Relaxed structures from a DFT study of interstitial H at the coherent twin boundary on (111) in CdTe (F-43m)

They can include metastable forms and reference structures, such as a clean host or a free molecule. Learned potentials proposed many of the starting structures, and made any amorphous part.

A guest at one site (Cd120HTe120, charge +1), relaxed in r2SCAN:
241
Lattice="13.9106 -8.0313 0 0 16.0625 0 0 0 37.8799" pbc="T T T"
Te 6.965 -4.014 2.82
Te 11.593 -4.007 2.809
Te 0.01 0.003 2.82
Te 4.647 -0.002 2.817
Te 9.284 0.005 2.818
Te 2.324 4.021 2.818
Te 6.979 4.026 2.806
Te 11.607 4.024 2.82
Te 0.009 8.034 2.82
Te 4.648 8.033 2.818
Te 9.291 8.036 2.82
Te 2.329 12.039 2.809
Cd 13.906 -5.346 3.732
Cd 6.969 -1.337 3.748
Cd 4.658 2.686 3.704
Cd 9.291 2.682 3.745
Cd 2.329 6.699 3.748
Cd 6.97 6.701 3.746
Cd 2.326 14.712 3.732
Cd 9.283 -5.351 3.753
Cd 11.601 -1.334 3.751
Cd 11.605 6.697 3.763
Cd 0.01 10.711 3.753
Cd 4.648 10.71 3.751
Te 9.289 -5.346 6.603
Te 13.904 -5.34 6.588
Te 6.972 -1.34 6.601
Te 11.601 -1.336 6.6
Te 4.705 2.713 6.567
Te 9.307 2.693 6.597
Te 2.328 6.704 6.602
Te 6.988 6.709 6.597
Te 11.611 6.701 6.616
Te 0.017 10.714 6.602
Te 4.647 10.71 6.6
Te 2.331 14.706 6.588
Cd 2.377 1.369 7.306
Cd 4.656 -2.678 7.536
Cd 7.001 1.34 7.501
Cd 11.615 1.338 7.544
Cd 0.011 5.367 7.536
Cd 4.663 5.388 7.501
Cd 6.969 9.385 7.544
Cd 11.593 -6.688 7.563
Cd 9.29 -2.676 7.554
Cd 9.294 5.363 7.56
Cd 2.33 9.379 7.554
Cd 0.007 13.38 7.563
H 0.686 0.391 9.627
Te 2.017 1.162 10.258
Te 9.271 -2.682 10.404
Te 13.902 -2.651 10.393
Te 6.994 1.284 10.372
Te 11.594 1.319 10.394
Te 9.263 5.346 10.409
Te 13.887 5.312 10.418
Te 4.612 5.41 10.373
Te 2.315 9.366 10.404
Te 6.941 9.377 10.394
Te 11.546 9.368 10.418
Te 4.658 13.362 10.393
Cd 13.755 -5.25 11.445
Cd 6.958 -1.388 11.405
Cd 11.573 -1.34 11.375
Cd 13.899 2.638 11.376
Cd 9.31 2.668 11.357
Cd 2.279 6.716 11.405
Cd 6.967 6.724 11.358
Cd 11.581 6.684 11.373
Cd 4.628 10.689 11.375
Cd 9.235 10.714 11.376
Cd 2.333 14.533 11.445
Cd 5.209 3.004 11.587
Te 13.898 -5.36 14.241
Te 6.974 -1.356 14.22
Te 11.591 -1.348 14.205
Te 9.256 2.671 14.193
Te 13.898 2.671 14.206
Te 2.315 6.714 14.22
Te 6.944 6.675 14.193
Te 11.576 6.681 14.203
Te 4.631 10.708 14.205
Te 9.264 10.696 14.207
Te 2.31 14.711 14.241
Te 4.608 2.657 14.259
Cd 11.564 -4.016 15.181
Cd 4.657 -0.06 15.178
Cd 9.289 0.004 15.171
Cd 13.892 0.004 15.177
Cd 6.96 4.015 15.199
Cd 11.577 4.005 15.161
Cd 2.279 4.059 15.178
Cd 4.65 8.038 15.171
Cd 9.259 8.019 15.161
Cd 13.88 8.011 15.173
Cd 2.307 12.018 15.181
Cd 6.951 12.025 15.177
Te 11.586 -4.021 18.005
Te 4.634 -0.004 18
Te 9.274 -0.005 17.997
Te 13.906 -0.006 18.002
Te 2.317 4.01 17.999
Te 6.953 4.011 18.014
Te 11.586 4.007 17.99
Te 4.635 8.029 17.997
Te 9.266 8.025 17.99
Te 13.902 8.023 17.998
Te 2.313 12.039 18.005
Te 6.951 12.041 18.002
Cd 9.268 -2.681 18.955
Cd 13.906 -2.682 18.954
Cd 2.309 1.33 18.95
Cd 6.957 1.328 18.955
Cd 11.589 1.335 18.956
Cd 13.901 5.344 18.95
Cd 4.632 5.356 18.955
Cd 9.278 5.353 18.954
Cd 2.315 9.362 18.955
Cd 6.953 9.364 18.956
Cd 11.581 9.362 18.95
Cd 4.633 13.378 18.954
Te 9.272 -2.681 21.783
Te 2.316 1.334 21.778
Te 6.954 1.333 21.783
Te 11.591 1.335 21.784
Te -0.001 5.349 21.782
Te 9.273 5.35 21.782
Te 13.907 5.349 21.78
Te 4.635 5.35 21.783
Te 2.317 9.364 21.783
Te 6.954 9.365 21.784
Te 11.589 9.364 21.779
Te 4.635 13.382 21.782
Cd 13.907 -5.36 22.729
Cd 6.953 -1.344 22.734
Cd 11.591 -1.343 22.731
Cd 4.635 2.672 22.729
Cd 9.272 2.673 22.732
Cd 2.316 6.688 22.734
Cd 6.954 6.688 22.732
Cd 11.591 6.688 22.733
Cd -0.001 10.704 22.731
Cd 4.635 10.704 22.731
Cd 9.273 10.705 22.732
Cd 2.315 14.719 22.729
Te 6.956 -1.342 25.565
Te 11.593 -1.342 25.563
Te 0 2.673 25.561
Te 4.637 2.674 25.561
Te 9.274 2.674 25.563
Te 2.319 6.69 25.565
Te 6.956 6.689 25.563
Te 11.593 6.69 25.564
Te 0.001 10.706 25.563
Te 4.637 10.706 25.563
Te 9.275 10.705 25.563
Te 2.318 14.721 25.561
Cd 11.593 -4.019 26.513
Cd 4.636 -0.003 26.512
Cd 9.275 -0.003 26.513
Cd 2.319 4.012 26.512
Cd 6.955 4.012 26.513
Cd 11.593 4.012 26.513
Cd 0 8.029 26.513
Cd 4.638 8.029 26.513
Cd 9.274 8.028 26.513
Cd 2.319 12.044 26.513
Cd 6.956 12.043 26.513
Cd 0.001 16.06 26.512
Te 6.958 -4.017 29.354
Te 11.595 -4.017 29.354
Te 0.004 -0.001 29.353
Te 4.639 -0.001 29.353
Te 9.277 -0.001 29.354
Te 2.321 4.014 29.353
Te 6.958 4.014 29.354
Te 11.595 4.014 29.354
Te 0.003 8.03 29.354
Te 4.64 8.03 29.354
Te 9.276 8.03 29.354
Te 2.322 12.046 29.354
Cd 9.277 -5.355 30.296
Cd 2.322 -1.339 30.296
Cd 6.958 -1.339 30.294
Cd 11.595 -1.339 30.296
Cd 0.003 2.676 30.296
Cd 4.64 2.676 30.296
Cd 9.277 2.676 30.296
Cd 2.322 6.691 30.293
Cd 6.958 6.692 30.296
Cd 11.596 6.692 30.293
Cd 0.003 10.708 30.296
Cd 4.64 10.707 30.296
Te 9.279 -5.354 33.135
Te 2.324 -1.338 33.135
Te 6.96 -1.338 33.133
Te 11.597 -1.337 33.136
Te 0.006 2.678 33.135
Te 4.642 2.677 33.135
Te 9.279 2.678 33.135
Te 2.324 6.692 33.133
Te 6.961 6.693 33.135
Te 11.599 6.694 33.132
Te 0.005 10.709 33.135
Te 4.643 10.708 33.136
Cd 11.598 -6.692 34.071
Cd 4.643 -2.677 34.071
Cd 9.278 -2.676 34.07
Cd 2.324 1.339 34.073
Cd 6.961 1.339 34.071
Cd 11.598 1.34 34.073
Cd 0.006 5.355 34.071
Cd 4.642 5.355 34.071
Cd 9.281 5.356 34.069
Cd 2.324 9.369 34.07
Cd 6.961 9.37 34.073
Cd 0.006 13.386 34.071
Te 11.601 -6.691 36.915
Te 4.646 -2.676 36.915
Te 9.279 -2.673 36.914
Te 2.326 1.34 36.918
Te 6.963 1.34 36.915
Te 11.6 1.342 36.918
Te 0.008 5.358 36.915
Te 4.644 5.356 36.915
Te 9.287 5.359 36.913
Te 2.327 9.368 36.914
Te 6.965 9.371 36.918
Te 0.009 13.388 36.915
Cd 11.598 -4.012 37.841
Cd 4.645 0 37.847
Cd 9.282 0.003 37.85
Cd 2.325 4.018 37.847
Cd 6.968 4.02 37.837
Cd 4.646 8.033 37.85
Cd 2.327 12.046 37.841
Cd 6.964 -4.015 37.851
Cd 0.008 0.002 37.85
Cd 11.602 4.019 37.851
Cd 0.007 8.034 37.851
Cd 9.284 8.034 37.851

A guest at one site (Cd120HTe120, charge +1), relaxed in r2SCAN:
241
Lattice="13.9106 -8.0313 0 0 16.0625 0 0 0 37.8799" pbc="T T T"
Cd 6.978 -4.025 0.003
Cd 11.556 -4.025 0.034
Cd 9.278 -0.004 0.003
Cd 6.989 4.006 0.034
Cd 11.568 4.007 0.003
Cd 9.267 8.026 0.003
Cd 2.317 12.024 0.008
Cd 4.798 -0.106 0.058
Cd 13.747 7.926 0.059
Cd 2.317 4.712 0.242
Te 6.949 -4.01 2.834
Te 9.268 0.009 2.834
Te 11.596 4.022 2.834
Te 0.002 8.033 2.829
Te 4.632 8.032 2.829
Te 9.277 8.04 2.834
Te 2.317 12.042 2.835
Te 11.569 -3.995 2.851
Te -0.001 0.003 2.858
Te 4.635 0.003 2.858
Te 2.317 4.019 2.916
Te 6.976 4.036 2.851
Cd 13.853 -5.35 3.805
Cd 6.965 -1.341 3.808
Cd 11.588 -1.311 3.802
Cd 4.692 2.681 3.805
Cd 9.291 2.679 3.804
Cd 13.908 2.678 3.795
Cd 2.317 6.733 3.847
Cd 6.957 6.721 3.802
Cd 11.579 6.69 3.808
Cd 4.637 10.709 3.795
Cd 9.255 10.71 3.804
Cd 2.317 14.706 3.802
Te 9.271 -5.348 6.63
Te 2.317 -1.336 6.626
Te 6.955 -1.332 6.631
Te 11.589 -1.329 6.627
Te -0.001 2.683 6.628
Te 4.635 2.683 6.628
Te 9.274 2.683 6.629
Te 13.908 2.682 6.623
Te 6.956 6.702 6.627
Te 11.59 6.699 6.631
Te 4.637 10.713 6.623
Te 2.317 6.708 6.658
Cd 11.588 -6.686 7.588
Cd 4.637 -2.675 7.585
Cd 9.273 -2.672 7.587
Cd 13.901 -2.67 7.59
Cd 2.317 1.339 7.585
Cd 6.957 1.345 7.588
Cd 11.592 1.346 7.592
Cd 4.644 5.361 7.59
Cd 9.272 5.36 7.587
Cd 13.908 5.356 7.585
Cd 2.317 9.393 7.597
Cd 6.953 9.377 7.592
Te 11.59 -6.688 10.421
Te 4.635 -2.672 10.419
Te 9.273 -2.672 10.421
Te 13.908 -2.673 10.423
Te 2.317 1.344 10.418
Te 6.954 1.344 10.421
Te 11.591 1.344 10.424
Te 4.636 5.358 10.422
Te 9.271 5.359 10.421
Te 13.909 5.359 10.419
Te 2.317 9.379 10.428
Te 6.953 9.375 10.424
Cd 13.909 -5.35 11.372
Cd 9.272 -5.349 11.372
Cd 2.317 -1.334 11.37
Cd 6.954 -1.334 11.37
Cd 11.59 -1.333 11.374
Cd 4.635 2.681 11.372
Cd 9.272 2.682 11.372
Cd 13.907 2.685 11.376
Cd 2.317 6.698 11.37
Cd 6.954 6.698 11.374
Cd 11.59 6.697 11.37
Cd 4.636 10.716 11.376
Te 9.272 -5.35 14.204
Te 13.909 -5.351 14.203
Te 2.317 -1.335 14.202
Te 6.953 -1.335 14.202
Te 11.59 -1.335 14.205
Te 4.635 2.68 14.203
Te 9.271 2.681 14.204
Te 13.908 2.682 14.206
Te 2.317 6.696 14.202
Te 6.953 6.696 14.205
Te 11.59 6.696 14.202
Te 4.635 10.713 14.206
Cd 13.909 -8.028 15.148
Cd 6.954 -4.011 15.149
Cd 11.591 -4.012 15.149
Cd 4.635 0.003 15.148
Cd 9.271 0.004 15.148
Cd 2.317 4.02 15.149
Cd 6.953 4.019 15.149
Cd 11.589 4.02 15.149
Cd -0.001 8.035 15.149
Cd 4.634 8.035 15.149
Cd 9.273 8.035 15.148
Cd 2.316 12.052 15.15
Te 13.909 -8.029 17.984
Te 6.953 -4.013 17.985
Te 11.59 -4.014 17.985
Te 4.635 0.002 17.984
Te 9.271 0.002 17.984
Te 13.909 0.002 17.985
Te 2.317 4.018 17.985
Te 6.953 4.018 17.985
Te 11.59 4.018 17.985
Te 4.635 8.033 17.985
Te 9.273 8.033 17.984
Te 2.317 12.05 17.986
Cd 11.591 -6.691 18.926
Cd 4.635 -2.674 18.926
Cd 9.272 -2.675 18.926
Cd 13.909 -2.675 18.926
Cd 2.316 1.341 18.926
Cd 6.953 1.341 18.926
Cd 11.59 1.34 18.924
Cd 4.635 5.356 18.926
Cd 9.272 5.356 18.926
Cd 13.909 5.357 18.926
Cd 2.316 9.372 18.926
Cd 6.954 9.372 18.924
Te 11.591 -6.692 21.767
Te 4.635 -2.676 21.767
Te 9.271 -2.677 21.766
Te 13.909 -2.677 21.767
Te 2.317 1.339 21.766
Te 6.953 1.339 21.767
Te 11.59 1.339 21.764
Te 4.635 5.355 21.767
Te 9.273 5.355 21.766
Te 13.909 5.356 21.766
Te 2.317 9.37 21.766
Te 6.954 9.37 21.764
Cd 9.272 -5.354 22.702
Cd 13.909 -5.354 22.703
Cd 2.317 -1.337 22.704
Cd 6.953 -1.338 22.703
Cd 11.59 -1.338 22.701
Cd 4.635 2.677 22.703
Cd 9.272 2.677 22.702
Cd 13.907 2.677 22.699
Cd 2.317 6.693 22.703
Cd 6.954 6.693 22.701
Cd 11.59 6.693 22.703
Cd 4.636 10.708 22.699
Te 13.909 -5.355 25.548
Te 2.317 -1.339 25.549
Te 6.954 -1.339 25.548
Te 11.589 -1.339 25.545
Te 4.635 2.676 25.548
Te 9.273 2.676 25.546
Te 13.906 2.675 25.543
Te 2.317 6.692 25.548
Te 6.955 6.692 25.545
Te 11.59 6.692 25.548
Te 4.638 10.707 25.543
Te 9.271 10.707 25.546
Cd 6.954 -4.016 26.485
Cd 11.589 -4.016 26.48
Cd 4.636 -0.001 26.486
Cd 9.272 -0.001 26.485
Cd 13.907 -0.001 26.481
Cd 2.317 4.015 26.485
Cd 6.955 4.015 26.48
Cd 11.59 4.015 26.485
Cd 4.637 8.03 26.481
Cd 9.272 8.03 26.485
Cd 13.908 8.03 26.486
Cd 2.317 12.042 26.473
Te 11.585 -4.015 29.334
Te 4.636 -0.002 29.341
Te 9.273 -0.001 29.339
Te 13.904 -0.002 29.335
Te 2.317 4.013 29.34
Te 6.959 4.017 29.334
Te 11.591 4.014 29.339
Te 4.641 8.029 29.335
Te 9.272 8.03 29.339
Te 13.908 8.029 29.341
Te 2.317 12.03 29.326
Te 6.953 12.045 29.339
Cd 2.317 14.705 30.242
Cd 13.902 -5.352 30.257
Cd 6.956 -1.341 30.269
Cd 11.589 -1.34 30.273
Cd 4.643 2.68 30.257
Cd 9.274 2.675 30.272
Cd 13.908 2.673 30.271
Cd 2.317 6.696 30.252
Cd 6.956 6.691 30.273
Cd 11.588 6.69 30.269
Cd 4.637 10.704 30.27
Cd 9.271 10.706 30.272
Te 13.887 -5.345 33.116
Te 6.963 -1.344 33.121
Te 11.588 -1.341 33.123
Te 4.658 2.686 33.116
Te 9.273 2.676 33.121
Te 13.906 2.671 33.119
Te 2.317 6.718 33.107
Te 6.957 6.69 33.123
Te 11.583 6.687 33.121
Te 4.638 10.702 33.119
Te 9.272 10.707 33.121
Te 2.317 14.677 33.097
Cd 2.317 1.326 33.857
Cd 0.016 5.374 34.023
Cd 4.618 5.374 34.023
Cd 4.656 -2.688 34.056
Cd 9.277 -2.686 34.07
Cd 6.969 1.323 34.059
Cd 11.589 1.336 34.059
Cd 9.268 5.346 34.07
Cd 13.889 5.343 34.056
Cd 2.317 9.39 34.076
Cd 6.955 9.368 34.059
Cd 11.576 9.354 34.059
Te 2.318 0.938 36.772
Te 11.575 -6.681 36.909
Te 9.275 -2.672 36.915
Te 13.845 -2.642 36.89
Te 11.568 1.349 36.904
Te 6.969 1.351 36.909
Te 13.902 5.307 36.906
Te 4.7 5.389 36.89
Te 9.27 5.359 36.915
Te 2.317 9.356 36.919
Te 6.977 9.38 36.904
Te 4.644 13.337 36.906
H 2.32 2.516 37.332
Cd 13.876 0.049 37.873
Cd 4.67 8.08 37.874

A guest at one site (Cd120HTe120, charge +1), relaxed in r2SCAN:
241
Lattice="13.9106 -8.0313 0 0 16.0625 0 0 0 37.8799" pbc="T T T"
Te 6.959 -4.017 2.813
Te 11.594 -4.016 2.813
Te 0.01 -0.005 2.831
Te 4.634 -0.005 2.831
Te 9.279 -0.001 2.813
Te 2.322 4.014 2.813
Te 6.96 4.015 2.813
Te 11.595 4.014 2.813
Te 0.003 8.028 2.813
Te 4.64 8.028 2.813
Te 9.275 8.03 2.813
Te 2.322 12.053 2.831
Cd 9.277 -5.356 3.745
Cd 6.962 -1.341 3.741
Cd 11.595 -1.34 3.747
Cd 0.002 2.679 3.741
Cd 4.642 2.679 3.741
Cd 9.277 2.676 3.745
Cd 2.322 6.691 3.745
Cd 6.959 6.691 3.747
Cd 11.592 6.691 3.741
Cd 0.001 10.704 3.741
Cd 4.642 10.704 3.741
Cd 2.322 -1.34 3.787
Te 9.272 -5.353 6.593
Te 13.904 -5.347 6.591
Te 6.971 -1.336 6.591
Te 11.595 -1.34 6.595
Te 4.65 2.684 6.591
Te 9.282 2.678 6.593
Te 2.322 6.685 6.593
Te 6.959 6.691 6.595
Te 11.583 6.695 6.591
Te 0.001 10.694 6.591
Te 4.643 10.694 6.591
Te 2.322 -1.34 6.661
Cd 11.589 -6.69 7.523
Cd 4.68 -2.701 7.52
Cd 9.284 -2.68 7.54
Cd 6.966 1.341 7.523
Cd 11.591 1.332 7.539
Cd 2.322 1.382 7.52
Cd 13.875 5.33 7.52
Cd 0.001 5.359 7.539
Cd 4.642 5.359 7.54
Cd 9.27 5.351 7.539
Cd 2.322 9.36 7.523
Cd 6.964 9.363 7.539
Te 11.572 -6.681 10.38
Te 4.711 -2.72 10.4
Te 9.282 -2.679 10.392
Te 11.593 1.333 10.392
Te 2.322 1.418 10.4
Te 6.982 1.35 10.38
Te 13.843 5.311 10.4
Te 0.001 5.357 10.392
Te 4.642 5.357 10.392
Te 9.272 5.352 10.392
Te 2.322 9.341 10.38
Te 6.961 9.364 10.392
Cd 2.321 -1.341 10.566
Cd 13.852 -5.337 11.349
Cd 7.005 -1.297 11.349
Cd 11.595 -1.34 11.348
Cd 4.701 2.694 11.349
Cd 6.958 6.691 11.348
Cd 11.548 6.735 11.349
Cd 0.017 10.644 11.349
Cd 4.626 10.644 11.349
Cd 9.259 -5.346 11.357
Cd 9.295 2.686 11.357
Cd 2.322 6.67 11.357
Te 9.281 -5.358 14.192
Te 13.909 -5.312 14.183
Te 6.999 -1.358 14.183
Te 11.595 -1.34 14.186
Te 13.878 2.649 14.183
Te 4.645 2.719 14.183
Te 9.273 2.673 14.192
Te 2.322 6.695 14.192
Te 6.959 6.691 14.186
Te 11.555 6.673 14.183
Te 4.675 10.68 14.183
Te 2.322 -1.34 14.511
Cd 13.727 -7.925 15.187
Cd 6.976 -4.028 15.173
Cd 11.577 -4.001 15.162
Cd 9.3 0.006 15.162
Cd 13.908 -0.026 15.162
Cd 4.826 0.106 15.188
Cd 2.321 4.034 15.173
Cd 6.977 4.03 15.162
Cd 11.578 4.004 15.173
Cd 4.645 8.005 15.162
Cd 9.253 8.037 15.162
Cd 2.322 11.83 15.187
H 2.321 -1.341 16.173
Te 13.888 -8.018 18.008
Te 6.963 -4.02 17.994
Te 11.592 -4.016 17.991
Te 4.665 0.013 18.009
Te 9.279 0 17.991
Te 2.321 4.02 17.994
Te 6.961 4.015 17.991
Te 11.59 4.011 17.994
Te 0.003 8.027 17.991
Te 4.64 8.027 17.991
Te 9.274 8.031 17.991
Te 2.321 12.016 18.008
Cd 4.647 -2.683 18.938
Cd 2.321 1.345 18.938
Cd 13.907 5.348 18.938
Cd 11.569 -6.68 18.976
Cd 9.28 -2.674 18.95
Cd 13.908 -2.679 18.95
Cd 11.598 1.332 18.95
Cd 6.984 1.352 18.977
Cd 4.646 5.353 18.95
Cd 9.274 5.357 18.95
Cd 2.321 9.338 18.976
Cd 6.956 9.363 18.95
Te 11.59 -6.692 21.796
Te 4.638 -2.678 21.768
Te 9.276 -2.678 21.778
Te 2.321 1.334 21.768
Te 6.963 1.34 21.797
Te 11.596 1.336 21.778
Te 0.002 5.352 21.778
Te 4.64 5.352 21.778
Te 9.277 5.353 21.778
Te 2.321 9.362 21.796
Te 6.957 9.368 21.778
Te 0.005 13.385 21.768
Cd 9.269 -5.352 22.738
Cd 2.321 -1.34 22.727
Cd 6.957 -1.344 22.729
Cd 11.595 -1.34 22.732
Cd 0.007 2.676 22.729
Cd 4.636 2.676 22.729
Cd 9.284 2.68 22.738
Cd 2.321 6.682 22.738
Cd 6.958 6.691 22.732
Cd 11.597 6.687 22.729
Cd 0 10.71 22.729
Cd 4.642 10.71 22.729
Te 9.275 -5.355 25.567
Te 2.321 -1.34 25.557
Te 6.957 -1.342 25.56
Te 11.595 -1.34 25.562
Te 0.005 2.675 25.56
Te 4.638 2.675 25.56
Te 9.278 2.676 25.567
Te 2.321 6.689 25.567
Te 6.958 6.691 25.562
Te 11.597 6.689 25.56
Te 0.002 10.709 25.56
Te 4.641 10.709 25.56
Cd 6.957 -4.017 26.519
Cd 11.597 -4.018 26.512
Cd 0.003 -0.002 26.512
Cd 4.639 -0.002 26.512
Cd 9.275 -0.003 26.512
Cd 2.321 4.012 26.519
Cd 6.956 4.013 26.512
Cd 11.596 4.015 26.519
Cd 0.003 8.031 26.512
Cd 4.64 8.031 26.512
Cd 9.278 8.028 26.512
Cd 2.321 12.045 26.512
Te 6.959 -4.018 29.357
Te 11.597 -4.018 29.352
Te 0.004 -0.002 29.352
Te 4.639 -0.002 29.352
Te 9.276 -0.003 29.352
Te 2.322 4.014 29.357
Te 6.957 4.013 29.352
Te 11.595 4.014 29.357
Te 0.003 8.031 29.352
Te 4.64 8.031 29.352
Te 9.278 8.029 29.352
Te 2.322 12.046 29.352
Cd 9.279 -5.357 30.297
Cd 2.322 -1.34 30.297
Cd 6.957 -1.339 30.298
Cd 11.595 -1.34 30.295
Cd 0.003 2.674 30.298
Cd 4.64 2.674 30.298
Cd 9.275 2.674 30.297
Cd 2.322 6.693 30.297
Cd 6.958 6.691 30.295
Cd 11.596 6.692 30.298
Cd 0.004 10.707 30.298
Cd 4.639 10.707 30.298
Te 9.28 -5.358 33.135
Te 2.322 -1.34 33.135
Te 6.957 -1.34 33.136
Te 11.595 -1.34 33.132
Te 0.004 2.675 33.136
Te 4.639 2.675 33.136
Te 9.274 2.674 33.135
Te 2.322 6.694 33.135
Te 6.958 6.691 33.132
Te 11.596 6.691 33.136
Te 0.004 10.707 33.136
Te 4.64 10.707 33.136
Cd 11.597 -6.696 34.078
Cd 4.639 -2.678 34.075
Cd 9.277 -2.679 34.07
Cd 2.322 1.336 34.075
Cd 6.956 1.336 34.078
Cd 11.595 1.337 34.07
Cd 0.004 5.353 34.07
Cd 4.64 5.353 34.07
Cd 9.277 5.352 34.07
Cd 2.322 9.371 34.078
Cd 6.959 9.368 34.07
Cd 0.004 13.384 34.075
Te 11.6 -6.697 36.921
Te 4.639 -2.678 36.919
Te 9.277 -2.679 36.912
Te 2.322 1.336 36.919
Te 6.954 1.334 36.921
Te 11.595 1.337 36.912
Te 0.003 5.353 36.913
Te 4.64 5.353 36.913
Te 9.277 5.352 36.912
Te 2.322 9.374 36.921
Te 6.959 9.368 36.912
Te 0.004 13.384 36.919
Cd 6.959 -4.018 37.847
Cd 11.596 -4.017 37.847
Cd 9.277 -0.002 37.847
Cd 2.322 4.015 37.847
Cd 6.958 4.014 37.847
Cd 11.595 4.013 37.847
Cd 0.003 8.03 37.847
Cd 4.64 8.03 37.847
Cd 9.277 8.029 37.847
Cd 0.008 -0.004 37.861
Cd 4.636 -0.004 37.861
Cd 2.322 12.051 37.861
